Relaxed surfaces of Sn3MgCa2Te6 (P-3m1)

Miller indices refer to the conventional cell with roughly a = 4.4 Å, c = 21.5 Å. A slab's termination, or an adsorbate's site, needn't be the most stable one. Unless it was free, the lattice is the bulk crystal's, which may come from another functional.

A (01-14) slab (8 Ca, 4 Mg, 12 Sn and 24 Te atoms), relaxed in r2SCAN+rVV10 with the first 24 atoms held:
48
Lattice="4.4416 0 0 0 26.809 0 0 0 24.7304" pbc="T T F"
Ca 0 4.537 10.742
Te 2.221 6.796 10.724
Sn 0 9.065 10.7
Te 2.221 11.356 10.66
Sn 0 0 10.79
Te 2.221 2.277 10.76
Mg 0 13.405 10.79
Ca 0 22.272 10.839
Te 2.221 24.532 10.82
Te 2.221 15.453 10.92
Sn 0 17.744 10.881
Te 2.221 20.013 10.856
Sn 2.221 11.273 13.85
Te 0 13.564 13.81
Sn 2.221 2.208 13.94
Te 0 4.485 13.91
Ca 2.221 6.745 13.892
Te 0 9.004 13.874
Mg 2.221 15.612 13.94
Sn 2.221 19.951 14.031
Te 0 22.22 14.006
Ca 2.221 24.479 13.989
Te 0 26.739 13.97
Te 0 17.66 14.07
Te 0 4.576 7.587
Te 0 9.224 7.578
Te 0 0.063 7.666
Ca 2.221 2.309 7.703
Sn 2.221 6.848 7.705
Te 0 22.281 7.686
Te 0 13.26 7.817
Te 0 17.811 7.769
Ca 2.221 20.042 7.801
Sn 2.221 24.546 7.792
Mg 2.221 11.224 7.88
Sn 2.221 15.524 7.872
Sn 0 4.471 16.939
Ca 0 8.975 16.93
Sn 0 13.493 16.858
Te 2.221 15.757 16.913
Mg 0 17.793 16.851
Te 2.221 6.736 17.044
Te 2.221 11.206 16.962
Sn 0 22.168 17.025
Ca 0 26.707 17.028
Te 2.221 2.145 17.064
Te 2.221 24.441 17.144
Te 2.221 19.793 17.152

A (0001) slab (4 Ca, 2 Mg, 6 Sn and 12 Te atoms), relaxed in r2SCAN+rVV10:
24
Lattice="4.4416 0 0 0 7.6931 0 0 0 36.9743" pbc="T T F"
Sn 0 0.182 7.95
Te 2.221 6.41 9.338
Te 0 2.592 9.41
Ca 2.221 1.309 11.208
Ca 0 5.104 11.296
Te 2.221 3.857 13.124
Te 0 7.683 13.111
Sn 0 2.554 15.017
Sn 2.221 6.418 14.961
Te 2.221 1.29 16.886
Te 0 5.123 16.883
Mg 2.221 3.864 18.471
Mg 0 7.676 18.503
Te 0 2.557 20.088
Te 2.221 6.417 20.092
Sn 2.221 1.293 21.957
Sn 0 5.122 22.013
Te 2.221 3.856 23.863
Te 0 7.683 23.851
Ca 2.221 6.435 25.678
Ca 0 2.538 25.766
Te 2.221 1.255 27.565
Te 0 5.129 27.636
Sn 2.221 3.665 29.024

A (01-13) slab (12 Ca, 6 Mg, 18 Sn and 36 Te atoms), relaxed in r2SCAN+rVV10 with the first 26 atoms held:
72
Lattice="8.8832 0 0 -2.2208 24.8023 0 0 0 25.2345" pbc="T T F"
Sn 2.221 1.79 10.915
Sn 6.662 1.79 10.915
Te 0 4.052 11.174
Te 4.442 4.052 11.174
Ca 2.221 6.297 11.443
Ca 6.662 6.297 11.443
Te 0 8.539 11.713
Te 4.442 8.539 11.713
Sn 2.221 10.793 11.976
Sn 6.662 10.793 11.976
Te 0 13.07 12.228
Te 4.442 13.07 12.228
Mg 2.221 15.086 12.617
Mg 6.662 15.086 12.617
Te 0 17.101 13.007
Te 4.442 17.101 13.007
Sn 2.221 19.378 13.258
Sn 6.662 19.378 13.258
Te 0 21.632 13.522
Te 4.442 21.632 13.522
Ca 2.221 23.875 13.792
Ca 6.662 23.875 13.792
Te 2.221 1.317 14.06
Te 6.662 1.317 14.06
Sn 0 3.579 14.32
Sn 4.442 3.579 14.32
Sn -0.004 0.504 7.598
Te 2.196 2.345 7.812
Te 6.693 2.35 7.801
Ca 0.004 4.537 8.152
Ca 4.441 4.546 8.153
Te 2.239 6.792 8.302
Te 6.647 6.79 8.332
Sn -0.003 9.037 8.734
Sn 4.442 8.974 8.725
Te 2.21 11.391 8.87
Te 6.675 11.392 8.864
Mg 0.003 13.293 9.398
Mg 4.439 13.295 9.402
Te 2.222 15.317 9.669
Te 6.659 15.308 9.667
Sn -0.014 17.592 10.005
Sn 4.454 17.58 10.005
Te 2.218 19.837 10.089
Te 6.663 19.89 10.109
Ca 0.054 22.033 10.431
Ca 4.384 22.031 10.43
Te 6.662 24.274 10.501
Te 2.217 24.285 10.648
Te 2.225 5.886 14.587
Te 6.663 5.898 14.734
Ca 0.058 8.14 14.804
Ca 4.388 8.138 14.804
Te 2.223 10.334 15.146
Te 6.662 10.281 15.125
Sn -0.012 12.592 15.229
Sn 4.456 12.579 15.23
Te 2.22 14.854 15.566
Te 6.666 14.863 15.568
Mg 0.003 16.876 15.833
Mg 4.439 16.878 15.837
Te 2.231 18.78 16.365
Te 6.65 18.779 16.37
Sn 4.444 21.134 16.501
Sn -0.001 21.197 16.509
Te 2.203 23.379 16.933
Te 6.677 23.382 16.903
Ca 2.222 0.823 17.081
Ca 6.658 0.832 17.083
Te -0.03 3.019 17.434
Te 4.466 3.023 17.423
Sn 6.666 4.865 17.637

A (01-11) slab (12 Ca, 6 Mg, 18 Sn and 36 Te atoms), relaxed in r2SCAN+rVV10 with the first 30 atoms held:
72
Lattice="8.8832 0 0 -2.2208 22.2887 0 0 0 26.4409" pbc="T T F"
Sn 2.221 0.664 11.326
Sn 6.662 0.664 11.326
Sn 0 8.249 11.299
Sn 4.442 8.249 11.299
Sn 2.221 15.368 11.353
Sn 6.662 15.368 11.353
Te 2.221 10.34 12.234
Te 6.662 10.34 12.234
Te 0 2.739 12.264
Te 4.442 2.739 12.264
Te 0 17.433 12.293
Te 4.442 17.433 12.293
Ca 2.221 4.794 13.206
Ca 6.662 4.794 13.206
Mg 0 12.14 13.22
Mg 4.442 12.14 13.22
Ca 2.221 19.486 13.235
Ca 6.662 19.486 13.235
Te 0 6.847 14.148
Te 4.442 6.847 14.148
Te 2.221 13.94 14.207
Te 6.662 13.94 14.207
Te 0 21.541 14.177
Te 4.442 21.541 14.177
Sn 0 1.328 15.115
Sn 4.442 1.328 15.115
Sn 2.221 8.913 15.088
Sn 6.662 8.913 15.088
Sn 0 16.031 15.142
Sn 4.442 16.031 15.142
Sn 4.405 0.396 7.766
Sn 2.2 7.993 7.766
Sn 0.02 15.054 7.82
Te 6.655 2.045 8.489
Te 2.252 2.143 8.528
Te 4.37 9.788 8.522
Te 0.144 9.865 8.547
Te 6.665 16.737 8.519
Te 2.185 16.807 8.587
Ca -0.07 4.065 9.495
Ca 4.511 4.058 9.489
Ca -0.074 18.745 9.52
Ca 4.504 18.749 9.519
Mg 2.308 11.406 9.643
Mg 6.569 11.449 9.703
Te 2.211 6.191 10.232
Te 2.23 20.884 10.229
Te 6.674 6.189 10.312
Te -0.033 13.325 10.302
Te 6.638 20.86 10.391
Te 4.449 13.318 10.473
Te 4.439 10.962 15.963
Te 6.649 3.407 16.077
Te 0.041 10.954 16.148
Te 2.248 18.105 16.101
Te 2.23 3.402 16.18
Te 6.645 18.086 16.238
Mg 2.317 12.83 16.736
Mg 6.576 12.873 16.8
Ca -0.073 5.535 16.919
Ca 4.517 5.526 16.919
Ca 0.071 20.222 16.95
Ca 4.377 20.225 16.952
Te 2.195 7.44 17.872
Te 6.67 7.57 17.897
Te -0.145 14.425 17.89
Te 4.506 14.483 17.919
Te -2.182 22.144 17.907
Te 2.207 22.232 17.963
Sn 0.057 9.214 18.627
Sn 2.188 1.611 18.661
Sn 6.669 16.281 18.689
